Relaxed structures from a DFT study of Al on Ge's site at the coherent twin boundary on (111) in Ge (Fd-3m)

They can include metastable forms, forms that only their symmetry keeps from distorting, and reference structures, such as a clean host or a free molecule. Many lattices were held, and may come from another functional. Learned potentials proposed many of the starting structures, and made any amorphous part.

A periodic cell with the fault and a point defect at one site (1 Al and 239 Ge atoms), relaxed in r2SCAN:
240
Lattice="12.0491 -6.9566 0 0 13.9131 0 0 0 32.8123" pbc="T T T"
Ge 0.001 0 0
Ge 4.016 0 0.001
Ge 2.008 3.478 0.001
Ge 10.038 -3.476 2.437
Ge 6.029 3.48 2.436
Ge 2.009 10.43 2.437
Ge 6.022 -3.476 2.452
Ge 0.009 0.004 2.458
Ge 4.009 0.004 2.458
Ge 8.03 0.001 2.452
Ge 2.009 3.469 2.459
Ge 10.044 3.48 2.452
Ge 0.001 6.953 2.452
Ge 4.016 6.953 2.452
Ge 8.036 6.957 2.452
Ge 8.032 -4.635 3.268
Ge 12.032 -4.628 3.279
Ge 6.019 -1.156 3.274
Ge 10.038 -1.161 3.268
Ge 4.034 2.329 3.278
Ge 8.034 2.322 3.268
Ge 2.009 5.79 3.274
Ge 6.028 5.796 3.269
Ge 10.047 5.8 3.274
Ge 0.003 9.273 3.268
Ge 4.014 9.273 3.268
Ge 2.009 12.733 3.278
Ge 2.009 -1.152 5.723
Ge 6.014 -1.153 5.732
Ge 10.035 -1.152 5.725
Ge 0.007 2.314 5.722
Ge 4.01 2.314 5.723
Ge 8.043 2.321 5.725
Ge 12.046 2.309 5.725
Ge 2.009 5.784 5.731
Ge 6.031 5.804 5.725
Ge 10.052 5.803 5.731
Ge 4.02 9.266 5.724
Ge 8.024 9.277 5.725
Ge 10.04 -5.777 6.531
Ge 8.027 -2.316 6.541
Ge 12.031 -2.329 6.532
Ge 6.026 1.18 6.532
Ge 10.041 1.159 6.543
Ge 4.035 4.628 6.532
Ge 8.04 4.641 6.541
Ge 2.009 8.108 6.541
Ge 6.025 8.116 6.543
Ge 0.018 11.582 6.532
Ge 4 11.583 6.532
Al 2.009 1.159 6.554
Ge 10.051 -5.79 9.014
Ge 8.032 -2.318 9.019
Ge 2.009 1.159 9.02
Ge 6.015 1.166 9.014
Ge 10.041 1.159 9.02
Ge -0.001 4.625 9.013
Ge 4.018 4.625 9.014
Ge 8.035 4.638 9.019
Ge 2.009 8.114 9.019
Ge 6.025 8.116 9.021
Ge 0.012 11.599 9.014
Ge 4.005 11.599 9.014
Ge 8.038 -4.64 9.841
Ge 6.02 -1.157 9.834
Ge 10.045 -1.163 9.841
Ge 8.029 2.317 9.841
Ge 2.009 5.791 9.835
Ge 6.021 5.793 9.841
Ge 10.046 5.8 9.835
Ge 0.001 9.28 9.841
Ge 4.016 9.28 9.841
Ge 2.009 -1.144 9.863
Ge 0.015 2.31 9.863
Ge 4.003 2.31 9.864
Ge 8.033 -4.636 12.297
Ge 12.041 -4.633 12.309
Ge 6.022 -1.158 12.292
Ge 10.04 -1.161 12.297
Ge 4.026 2.324 12.309
Ge 8.033 2.32 12.297
Ge 2.009 5.793 12.292
Ge 6.027 5.796 12.297
Ge 10.044 5.799 12.292
Ge 0.002 9.274 12.297
Ge 4.015 9.274 12.297
Ge 2.009 12.743 12.309
Ge 6.024 -3.477 13.114
Ge 10.037 -3.476 13.128
Ge 0.002 0 13.119
Ge 4.016 0.001 13.12
Ge 8.031 0 13.114
Ge 2.009 3.476 13.12
Ge 6.03 3.481 13.128
Ge 10.043 3.48 13.114
Ge 0.001 6.954 13.114
Ge 4.016 6.954 13.114
Ge 8.035 6.957 13.115
Ge 2.009 10.429 13.128
Ge 6.024 -3.478 15.573
Ge 10.037 -3.476 15.582
Ge -0.001 -0.001 15.576
Ge 4.018 -0.001 15.576
Ge 8.032 0 15.573
Ge 2.009 3.48 15.576
Ge 6.029 3.481 15.582
Ge 10.042 3.479 15.573
Ge 0.001 6.955 15.573
Ge 4.016 6.955 15.573
Ge 8.034 6.957 15.573
Ge 2.008 10.43 15.582
Ge 10.041 -5.797 16.397
Ge 4.016 -2.32 16.397
Ge 8.03 -2.317 16.399
Ge 2.009 1.159 16.394
Ge 6.025 1.16 16.397
Ge 10.041 1.159 16.393
Ge 0 4.638 16.397
Ge 4.017 4.638 16.397
Ge 8.037 4.64 16.399
Ge 2.008 8.112 16.399
Ge 6.025 8.116 16.393
Ge 0 11.593 16.397
Ge 10.04 -5.797 18.853
Ge 4.017 -2.319 18.853
Ge 8.031 -2.318 18.855
Ge 2.008 1.159 18.852
Ge 6.025 1.159 18.853
Ge 10.041 1.159 18.851
Ge 0 4.638 18.853
Ge 4.017 4.638 18.853
Ge 8.035 4.639 18.855
Ge 2.008 8.114 18.855
Ge 6.025 8.116 18.851
Ge 0 11.594 18.853
Ge 8.032 -4.637 19.673
Ge 2.008 -1.16 19.672
Ge 6.024 -1.159 19.675
Ge 10.04 -1.159 19.673
Ge 0 2.319 19.672
Ge 4.017 2.319 19.672
Ge 8.034 2.319 19.673
Ge 2.008 5.796 19.675
Ge 6.025 5.798 19.673
Ge 10.042 5.798 19.675
Ge 0 9.275 19.673
Ge 4.016 9.275 19.673
Ge 8.032 -4.637 22.127
Ge 2.008 -1.159 22.126
Ge 6.024 -1.159 22.129
Ge 10.04 -1.159 22.127
Ge 0 2.319 22.126
Ge 4.016 2.319 22.126
Ge 8.033 2.319 22.127
Ge 2.008 5.797 22.128
Ge 6.025 5.798 22.127
Ge 10.041 5.798 22.128
Ge 0 9.276 22.127
Ge 4.016 9.275 22.127
Ge 6.024 -3.478 22.952
Ge 10.041 -3.478 22.952
Ge 0.001 0.001 22.951
Ge 4.015 0.001 22.952
Ge 8.033 0.001 22.952
Ge 2.008 3.478 22.952
Ge 6.024 3.479 22.951
Ge 10.041 3.479 22.952
Ge 0 6.957 22.952
Ge 4.016 6.957 22.952
Ge 8.033 6.957 22.952
Ge 2.008 10.435 22.952
Ge 6.024 -3.478 25.428
Ge 10.041 -3.478 25.429
Ge 0.001 0.001 25.427
Ge 4.015 0.001 25.428
Ge 8.033 0.001 25.429
Ge 2.008 3.478 25.428
Ge 6.024 3.479 25.428
Ge 10.041 3.478 25.429
Ge 0 6.957 25.428
Ge 4.016 6.957 25.429
Ge 8.032 6.957 25.429
Ge 2.008 10.435 25.429
Ge 8.032 -4.637 26.254
Ge 2.008 -1.159 26.254
Ge 6.023 -1.158 26.251
Ge 10.041 -1.159 26.254
Ge 0 2.319 26.254
Ge 4.016 2.319 26.254
Ge 8.032 2.319 26.254
Ge 2.008 5.797 26.251
Ge 6.024 5.798 26.254
Ge 10.042 5.798 26.251
Ge 0 9.276 26.254
Ge 4.016 9.276 26.254
Ge 8.033 -4.637 28.708
Ge 2.008 -1.159 28.709
Ge 6.023 -1.158 28.705
Ge 10.041 -1.159 28.709
Ge 0 2.319 28.708
Ge 4.016 2.319 28.709
Ge 8.033 2.319 28.709
Ge 2.008 5.796 28.705
Ge 6.025 5.797 28.709
Ge 10.043 5.798 28.704
Ge 0 9.276 28.709
Ge 4.016 9.276 28.708
Ge 10.041 -5.797 29.528
Ge 4.017 -2.318 29.528
Ge 8.03 -2.317 29.524
Ge 2.008 1.16 29.531
Ge 6.024 1.159 29.528
Ge 10.041 1.16 29.529
Ge 0.001 4.638 29.528
Ge 4.016 4.638 29.528
Ge 8.036 4.64 29.524
Ge 2.008 8.113 29.524
Ge 6.024 8.116 29.529
Ge 0 11.595 29.528
Ge 10.043 -5.797 31.985
Ge 4.015 -2.317 31.985
Ge 8.028 -2.316 31.98
Ge 2.009 1.159 31.989
Ge 6.023 1.16 31.985
Ge 10.041 1.159 31.987
Ge 0.001 4.636 31.985
Ge 4.016 4.636 31.985
Ge 8.038 4.641 31.98
Ge 2.008 8.11 31.98
Ge 6.025 8.116 31.987
Ge 0.001 11.596 31.985
Ge 6.023 -3.477 32.806
Ge 10.035 -3.475 32.797
Ge 8.031 0.001 32.807
Ge 6.031 3.482 32.796
Ge 10.043 3.479 32.807
Ge 0 6.954 32.806
Ge 4.016 6.954 32.807
Ge 8.035 6.958 32.807
Ge 2.008 10.427 32.797

A periodic cell with the fault and a point defect at one site (1 Al and 239 Ge atoms), relaxed in r2SCAN:
240
Lattice="12.0491 -6.9566 0 0 13.9131 0 0 0 32.8123" pbc="T T T"
Ge 8.032 0.001 -0.003
Ge 4.016 6.955 -0.003
Ge 4.017 0.018 2.436
Ge 2.024 3.47 2.436
Ge 6.01 3.47 2.436
Ge 6.024 -3.472 2.453
Ge 10.047 -3.481 2.453
Ge 0.004 0.002 2.456
Ge 8.031 0.002 2.456
Ge 10.036 3.476 2.454
Ge 0.006 6.953 2.453
Ge 4.017 6.953 2.456
Ge 8.029 6.953 2.453
Ge 2.009 10.441 2.453
Ge 8.033 -4.638 3.266
Ge 2.017 -1.153 3.275
Ge 6.017 -1.152 3.275
Ge 10.042 -1.159 3.27
Ge 0.01 2.323 3.275
Ge 4.017 2.319 3.279
Ge 8.024 2.323 3.275
Ge 2.011 5.787 3.275
Ge 6.024 5.787 3.275
Ge 10.042 5.797 3.27
Ge 0.001 9.276 3.266
Ge 4.017 9.276 3.27
Ge 8.034 -4.638 5.721
Ge 1.991 -1.151 5.734
Ge 6.044 -1.151 5.735
Ge 10.049 -1.163 5.727
Ge -0.001 2.299 5.734
Al 4.017 2.319 5.729
Ge 8.036 2.299 5.735
Ge 2.026 5.809 5.735
Ge 6.009 5.809 5.735
Ge 10.035 5.793 5.727
Ge 0.001 9.276 5.721
Ge 4.017 9.284 5.727
Ge 4.017 -2.305 6.538
Ge 8.04 -2.327 6.541
Ge 2.011 1.161 6.546
Ge 6.023 1.161 6.546
Ge 10.053 1.158 6.541
Ge 0.012 4.631 6.538
Ge 4.017 4.636 6.546
Ge 8.022 4.631 6.538
Ge 12.044 4.629 6.541
Ge 2.005 8.126 6.541
Ge 6.03 8.126 6.541
Ge 10.031 8.115 6.541
Ge 10.041 -5.797 9.019
Ge 4.017 -2.315 9.018
Ge 8.034 -2.319 9.019
Ge 1.995 1.152 9.012
Ge 6.039 1.151 9.012
Ge 10.042 1.16 9.019
Ge 0.004 4.636 9.018
Ge 8.03 4.636 9.018
Ge 4.017 4.654 9.012
Ge 2.008 8.116 9.019
Ge 6.026 8.116 9.019
Ge 0.001 11.594 9.019
Ge 8.034 -4.638 9.845
Ge 2.008 -1.158 9.849
Ge 6.026 -1.159 9.849
Ge 10.044 -1.161 9.842
Ge 0.001 2.318 9.849
Ge 4.017 2.319 9.825
Ge 8.033 2.317 9.849
Ge 2.01 5.798 9.849
Ge 6.024 5.797 9.85
Ge 10.039 5.796 9.842
Ge 0.001 9.276 9.845
Ge 4.017 9.278 9.842
Ge 8.033 -4.638 12.299
Ge 12.047 -4.635 12.301
Ge 6.024 -1.163 12.301
Ge 10.041 -1.159 12.297
Ge 4.017 2.319 12.281
Ge 8.036 2.321 12.301
Ge 2.006 5.798 12.301
Ge 6.028 5.798 12.301
Ge 10.042 5.798 12.297
Ge 0.001 9.276 12.299
Ge 4.017 9.274 12.297
Ge 2.01 12.75 12.301
Ge 10.04 -3.477 13.121
Ge 0.001 0.001 13.117
Ge 4.017 0.003 13.115
Ge 8.033 0 13.118
Ge 12.048 0.001 13.121
Ge 2.012 3.477 13.115
Ge 6.022 3.477 13.115
Ge 10.043 3.48 13.121
Ge 4.017 6.956 13.118
Ge 8.035 6.957 13.121
Ge 2.009 10.433 13.121
Ge 6.025 10.433 13.121
Ge 6.025 -3.48 15.577
Ge 10.04 -3.477 15.577
Ge 0.001 0 15.575
Ge 4.017 0.001 15.573
Ge 8.033 0 15.575
Ge 2.009 3.478 15.573
Ge 6.024 3.478 15.573
Ge 10.043 3.479 15.577
Ge -0.001 6.957 15.577
Ge 4.017 6.956 15.575
Ge 8.035 6.957 15.577
Ge 2.009 10.433 15.577
Ge 10.042 -5.797 16.397
Ge 4.017 -2.318 16.395
Ge 8.032 -2.318 16.397
Ge 2.009 1.16 16.395
Ge 6.025 1.16 16.395
Ge 10.04 1.16 16.397
Ge 0.001 4.638 16.395
Ge 4.017 4.637 16.395
Ge 8.033 4.637 16.395
Ge 2.009 8.115 16.397
Ge 6.025 8.115 16.397
Ge 0.001 11.595 16.397
Ge 10.041 -5.797 18.853
Ge 4.016 -2.318 18.852
Ge 8.032 -2.318 18.853
Ge 2.008 1.16 18.852
Ge 6.024 1.16 18.852
Ge 10.04 1.16 18.853
Ge 0 4.638 18.852
Ge 4.016 4.638 18.852
Ge 8.032 4.638 18.852
Ge 2.008 8.116 18.853
Ge 6.024 8.116 18.853
Ge 0 11.595 18.853
Ge 8.033 -4.638 19.672
Ge 2.009 -1.159 19.672
Ge 6.024 -1.159 19.673
Ge 10.041 -1.159 19.672
Ge 0 2.319 19.672
Ge 4.016 2.319 19.672
Ge 8.032 2.319 19.672
Ge 2.008 5.797 19.672
Ge 6.025 5.797 19.672
Ge 10.041 5.797 19.672
Ge 0 9.276 19.672
Ge 4.016 9.276 19.672
Ge 8.032 -4.638 22.126
Ge 2.008 -1.159 22.126
Ge 6.023 -1.159 22.126
Ge 10.04 -1.16 22.126
Ge 0 2.32 22.126
Ge 4.016 2.319 22.127
Ge 8.032 2.319 22.126
Ge 2.008 5.797 22.126
Ge 6.024 5.797 22.126
Ge 10.04 5.797 22.126
Ge -0.001 9.276 22.126
Ge 4.016 9.276 22.126
Ge 0 0 22.949
Ge 8.032 0 22.95
Ge 4.016 6.956 22.95
Ge 6.024 -3.478 22.951
Ge 10.04 -3.478 22.951
Ge 4.016 0 22.952
Ge 2.008 3.478 22.952
Ge 6.024 3.478 22.952
Ge 10.04 3.478 22.951
Ge 0 6.957 22.951
Ge 8.032 6.957 22.951
Ge 2.007 10.435 22.951
Ge 6.024 -3.478 25.428
Ge 10.04 -3.478 25.428
Ge 0 0.001 25.425
Ge 4.015 0 25.429
Ge 8.031 0 25.426
Ge 2.007 3.478 25.429
Ge 6.024 3.478 25.429
Ge 10.04 3.478 25.428
Ge -0.001 6.957 25.428
Ge 4.015 6.956 25.426
Ge 8.032 6.957 25.428
Ge 2.007 10.435 25.428
Ge 8.032 -4.638 26.254
Ge 12.048 -4.638 26.253
Ge 2.007 -1.159 26.253
Ge 6.024 -1.159 26.253
Ge 10.039 -1.158 26.251
Ge 4.015 2.319 26.255
Ge 8.032 2.319 26.253
Ge 2.007 5.798 26.253
Ge 6.023 5.798 26.253
Ge 10.041 5.798 26.251
Ge -0.001 9.275 26.254
Ge 4.015 9.274 26.251
Ge 8.032 -4.638 28.709
Ge 2.007 -1.159 28.707
Ge 6.024 -1.159 28.707
Ge 10.038 -1.158 28.704
Ge -0.001 2.319 28.707
Ge 4.016 2.319 28.71
Ge 8.033 2.319 28.707
Ge 2.008 5.798 28.707
Ge 6.024 5.798 28.707
Ge 10.043 5.799 28.704
Ge -0.001 9.276 28.709
Ge 4.016 9.272 28.704
Ge 10.041 -5.797 29.529
Ge 8.032 -2.319 29.529
Ge 12.045 -2.317 29.521
Ge 2.007 1.159 29.529
Ge 6.025 1.159 29.529
Ge 10.04 1.16 29.529
Ge 4.016 4.639 29.529
Ge 8.036 4.64 29.521
Ge 2.008 8.116 29.529
Ge 6.024 8.116 29.529
Ge 0 11.595 29.529
Ge 4.016 11.59 29.521
Ge 10.042 -5.796 31.987
Ge 8.032 -2.318 31.988
Ge 12.045 -2.316 31.976
Ge 2.01 1.161 31.986
Ge 6.024 1.16 31.986
Ge 10.04 1.16 31.988
Ge 4.017 4.636 31.986
Ge 8.037 4.641 31.976
Ge 2.009 8.115 31.987
Ge 6.025 8.115 31.987
Ge 0.001 11.595 31.987
Ge 4.016 11.59 31.976
Ge 6.023 -3.478 32.807
Ge 10.042 -3.477 32.807
Ge 0.002 0.001 32.809
Ge 4.017 -0.011 32.798
Ge 1.999 3.484 32.798
Ge 6.034 3.484 32.798
Ge 10.041 3.48 32.807
Ge -0.001 6.956 32.807
Ge 8.034 6.956 32.807
Ge 2.01 10.435 32.807

A periodic cell with the fault and a point defect at one site (1 Al and 239 Ge atoms), relaxed in r2SCAN:
240
Lattice="12.0491 -6.9566 0 0 13.9131 0 0 0 32.8123" pbc="T T T"
Ge 4.017 -0.021 0.001
Ge 8.028 0.003 -0.003
Ge 1.991 3.488 0.001
Ge 6.043 3.489 0.001
Ge 4.016 6.951 -0.003
Ge 4.017 0.007 2.448
Ge 2.015 3.475 2.448
Ge 6.02 3.475 2.448
Ge 10.033 -3.477 2.452
Ge 0.011 0.006 2.456
Ge 8.023 0.005 2.456
Ge 12.044 0.007 2.452
Ge 10.05 3.48 2.452
Ge 4.017 6.945 2.457
Ge 8.039 6.963 2.452
Ge 2.005 10.426 2.452
Ge 6.028 10.426 2.452
Ge 8.033 -4.638 3.263
Ge 2.025 -1.17 3.253
Ge 6.009 -1.17 3.253
Ge 10.035 -1.156 3.263
Ge 0 2.338 3.253
Al 4.017 2.319 3.265
Ge 8.034 2.338 3.253
Ge 1.992 5.788 3.253
Ge 6.042 5.788 3.253
Ge 10.048 5.801 3.263
Ge 0 9.275 3.263
Ge 4.017 9.268 3.263
Ge 8.033 -4.638 5.719
Ge 10.042 -1.16 5.719
Ge 2.011 -1.149 5.713
Ge 6.024 -1.149 5.713
Ge 0.01 2.315 5.713
Ge 4.017 2.319 5.712
Ge 8.024 2.315 5.713
Ge 2.017 5.79 5.713
Ge 6.017 5.79 5.713
Ge 10.041 5.797 5.719
Ge 0.001 9.275 5.719
Ge 4.017 9.276 5.719
Ge 10.047 -5.794 6.539
Ge 4.017 -2.315 6.539
Ge 8.028 -2.316 6.539
Ge 10.036 1.162 6.539
Ge 0.005 4.635 6.539
Ge 8.029 4.635 6.539
Ge 2.009 8.11 6.539
Ge 6.025 8.11 6.539
Ge 0.006 11.597 6.539
Ge 2.024 1.168 6.559
Ge 6.011 1.168 6.559
Ge 4.017 4.621 6.559
Ge 10.042 -5.797 9.017
Ge 4.017 -2.318 9.017
Ge 8.033 -2.319 9.017
Ge 2.001 1.155 9.028
Ge 6.033 1.155 9.028
Ge 10.041 1.16 9.017
Ge 0.002 4.637 9.017
Ge 4.017 4.646 9.028
Ge 8.032 4.637 9.017
Ge 2.009 8.115 9.017
Ge 6.025 8.115 9.017
Ge 0.001 11.594 9.017
Ge 8.033 -4.638 9.842
Ge 12.047 -4.637 9.85
Ge 6.026 -1.162 9.85
Ge 10.042 -1.16 9.842
Ge 4.017 2.318 9.84
Ge 8.036 2.319 9.85
Ge 2.007 5.799 9.85
Ge 6.027 5.799 9.85
Ge 10.041 5.796 9.842
Ge 0.001 9.275 9.842
Ge 4.017 9.276 9.842
Ge 2.008 12.751 9.85
Ge 8.033 -4.638 12.297
Ge 12.047 -4.636 12.302
Ge 6.024 -1.162 12.302
Ge 10.041 -1.159 12.297
Ge 4.017 2.319 12.294
Ge 8.035 2.321 12.302
Ge 2.006 5.798 12.302
Ge 6.028 5.798 12.302
Ge 10.042 5.797 12.297
Ge 0 9.276 12.297
Ge 4.017 9.275 12.297
Ge 2.009 12.751 12.302
Ge 10.04 -3.477 13.121
Ge 0.001 0 13.118
Ge 4.017 0.001 13.119
Ge 8.033 0 13.119
Ge 12.048 0.001 13.12
Ge 2.009 3.478 13.119
Ge 6.024 3.478 13.119
Ge 10.043 3.479 13.121
Ge 4.017 6.956 13.119
Ge 8.035 6.957 13.121
Ge 2.009 10.433 13.121
Ge 6.025 10.432 13.12
Ge 6.025 -3.48 15.577
Ge 10.04 -3.478 15.577
Ge 0 0 15.575
Ge 4.017 0 15.576
Ge 8.033 0 15.576
Ge 2.009 3.478 15.575
Ge 6.025 3.478 15.575
Ge 10.042 3.479 15.577
Ge -0.001 6.957 15.577
Ge 4.017 6.957 15.576
Ge 8.034 6.957 15.577
Ge 2.008 10.433 15.577
Ge 10.042 -5.797 16.397
Ge 4.017 -2.319 16.396
Ge 8.032 -2.319 16.398
Ge 2.009 1.159 16.396
Ge 6.025 1.159 16.396
Ge 10.041 1.16 16.398
Ge 0 4.638 16.396
Ge 4.017 4.638 16.396
Ge 8.033 4.638 16.396
Ge 2.008 8.115 16.397
Ge 6.025 8.115 16.397
Ge 0.001 11.595 16.397
Ge 10.041 -5.797 18.854
Ge 4.016 -2.319 18.852
Ge 8.032 -2.319 18.854
Ge 2.008 1.159 18.853
Ge 6.025 1.159 18.853
Ge 10.041 1.16 18.854
Ge 0 4.638 18.852
Ge 4.016 4.638 18.853
Ge 8.033 4.638 18.852
Ge 2.008 8.116 18.854
Ge 6.025 8.116 18.854
Ge 0 11.595 18.854
Ge 8.033 -4.638 19.673
Ge 2.009 -1.159 19.673
Ge 6.024 -1.159 19.673
Ge 10.041 -1.159 19.673
Ge 0 2.32 19.673
Ge 4.016 2.319 19.673
Ge 8.033 2.319 19.673
Ge 2.008 5.797 19.673
Ge 6.025 5.797 19.673
Ge 10.041 5.797 19.673
Ge 0 9.276 19.673
Ge 4.016 9.276 19.673
Ge 8.033 -4.638 22.127
Ge 2.009 -1.159 22.127
Ge 6.024 -1.159 22.127
Ge 10.041 -1.159 22.127
Ge 0 2.32 22.126
Ge 4.016 2.319 22.127
Ge 8.032 2.32 22.127
Ge 2.008 5.797 22.126
Ge 6.025 5.797 22.127
Ge 10.04 5.797 22.127
Ge 0 9.276 22.127
Ge 4.016 9.276 22.127
Ge 0.001 0.001 22.949
Ge 8.032 0.001 22.95
Ge 4.016 6.956 22.95
Ge 6.024 -3.478 22.952
Ge 10.041 -3.478 22.952
Ge 4.016 0.001 22.953
Ge 2.008 3.478 22.953
Ge 6.024 3.478 22.952
Ge 10.041 3.478 22.952
Ge 0 6.957 22.952
Ge 8.032 6.957 22.952
Ge 2.008 10.435 22.952
Ge 6.024 -3.478 25.429
Ge 10.04 -3.478 25.429
Ge 0.001 0.001 25.425
Ge 4.016 0.001 25.43
Ge 8.031 0.001 25.426
Ge 2.008 3.478 25.43
Ge 6.024 3.478 25.429
Ge 10.04 3.479 25.429
Ge 0 6.957 25.429
Ge 4.016 6.955 25.425
Ge 8.032 6.957 25.429
Ge 2.008 10.435 25.429
Ge 8.032 -4.637 26.255
Ge 2.007 -1.158 26.254
Ge 6.024 -1.158 26.254
Ge 10.038 -1.158 26.25
Ge 0 2.319 26.254
Ge 4.016 2.319 26.257
Ge 8.032 2.319 26.254
Ge 2.008 5.797 26.254
Ge 6.023 5.797 26.254
Ge 10.043 5.799 26.25
Ge -0.001 9.276 26.255
Ge 4.016 9.273 26.25
Ge 8.032 -4.638 28.71
Ge 2.009 -1.158 28.709
Ge 6.023 -1.158 28.709
Ge 10.036 -1.157 28.703
Ge 0.002 2.319 28.709
Ge 4.016 2.319 28.712
Ge 8.031 2.319 28.709
Ge 2.009 5.796 28.709
Ge 6.024 5.796 28.708
Ge 10.045 5.8 28.703
Ge 0 9.276 28.71
Ge 4.016 9.27 28.703
Ge 10.042 -5.796 29.529
Ge 8.031 -2.318 29.529
Ge 12.043 -2.315 29.519
Ge 2.009 1.16 29.536
Ge 6.024 1.16 29.536
Ge 10.039 1.161 29.529
Ge 4.016 4.637 29.536
Ge 8.039 4.642 29.519
Ge 2.008 8.114 29.529
Ge 6.024 8.114 29.529
Ge 0.001 11.595 29.53
Ge 4.016 11.587 29.519
Ge 10.044 -5.796 31.988
Ge 8.031 -2.317 31.988
Ge 12.045 -2.316 31.971
Ge 2.017 1.164 31.994
Ge 6.017 1.164 31.994
Ge 10.038 1.161 31.988
Ge 4.017 4.629 31.994
Ge 8.037 4.64 31.971
Ge 2.009 8.113 31.988
Ge 6.024 8.113 31.988
Ge 0.003 11.596 31.988
Ge 4.017 11.589 31.971
Ge 10.041 -3.475 32.805
Ge 0.005 0.003 32.809
Ge 12.046 -0.001 32.805
Ge 10.042 3.482 32.805
Ge 8.036 6.955 32.805
Ge 2.011 10.433 32.805
Ge 6.022 10.433 32.805
